Relaxed point defects in Zr2GeCr2O12 (Pbcn)

Each is one defect in a periodic cell, named by the atoms that it adds and removes. Nearby atoms may have rearranged, and its site needn't be the most stable one. Unless it was free, the lattice is the bulk crystal's, which may come from another functional.

One interstitial Cu atom (Cr8CuGe4O48Zr8, net moment 1 μB), relaxed in r2SCAN with the lattice free:
69
Lattice="0.031 9.3317 -0.0024 0.0644 9.3293 9.4128 13.0144 18.7067 0.0417" pbc="T T T"
O 3.602 12.154 0.121
O 10.092 20.362 0.051
Zr 11.491 25.574 0.358
Zr 8.122 20.885 0.46
O 6.195 12.514 0.707
O 4.51 14.59 0.695
O 0.391 7.756 0.755
O 1.846 9.985 0.785
Cr 1.877 8.378 1.033
Cr 4.666 13.01 1.055
O 0.817 3.436 1.173
O 7.493 19.257 1.281
O 5.577 17.136 1.468
O 11.789 24.146 1.648
O 10.847 26.856 2.094
O 8.783 21.85 2.181
Ge 6.473 18.325 2.352
Ge 12.983 23.115 2.37
O 2.306 8.076 2.573
O 4.35 12.774 2.632
O 1.125 5.415 3.144
O 5.395 19.431 3.144
O 7.486 17.482 3.48
O 12.152 22.045 3.456
Cr 8.431 22.384 3.733
Cr 11.219 27.11 3.661
O 8.564 24.012 3.928
O 12.757 26.633 3.95
O 11.072 28.697 3.996
O 6.881 21.822 4.092
Zr 1.591 6.884 4.331
Zr 5.087 20.884 4.414
O 3.632 15.728 4.695
O 10.195 26.268 4.65
O 2.971 11.198 4.822
O 9.47 21.633 4.947
Zr 8.161 25.838 5.014
Zr 11.582 30.555 5.08
O 2.09 8.751 5.411
O 6.219 15.567 5.363
O 0.381 10.796 5.463
O 4.641 13.423 5.585
Cr 4.715 15.041 5.738
Cr 1.932 10.332 5.761
O 0.934 15.434 5.954
O 5.682 19.927 6.009
O 7.747 17.922 6.333
O 12.035 32.006 6.287
Cu 8.752 20.937 6.526
O 8.778 24.566 6.782
O 10.676 29.416 6.871
Ge 0.161 14.337 7.048
Ge 6.652 19.016 7.12
O 2.271 10.567 7.338
O 4.373 15.471 7.274
O 1.367 13.32 7.778
O 7.691 20.226 7.918
O 5.633 18.113 8.185
O 12.298 33.982 8.252
Cr 8.453 24.323 8.359
Cr 11.239 29.032 8.388
O 11.263 27.417 8.586
O 12.721 29.695 8.615
O 8.612 22.725 8.67
O 6.923 24.804 8.69
Zr 1.612 11.858 9.047
Zr 5.048 16.507 9.138
O 9.508 25.176 9.305
O 3.03 17.015 9.407
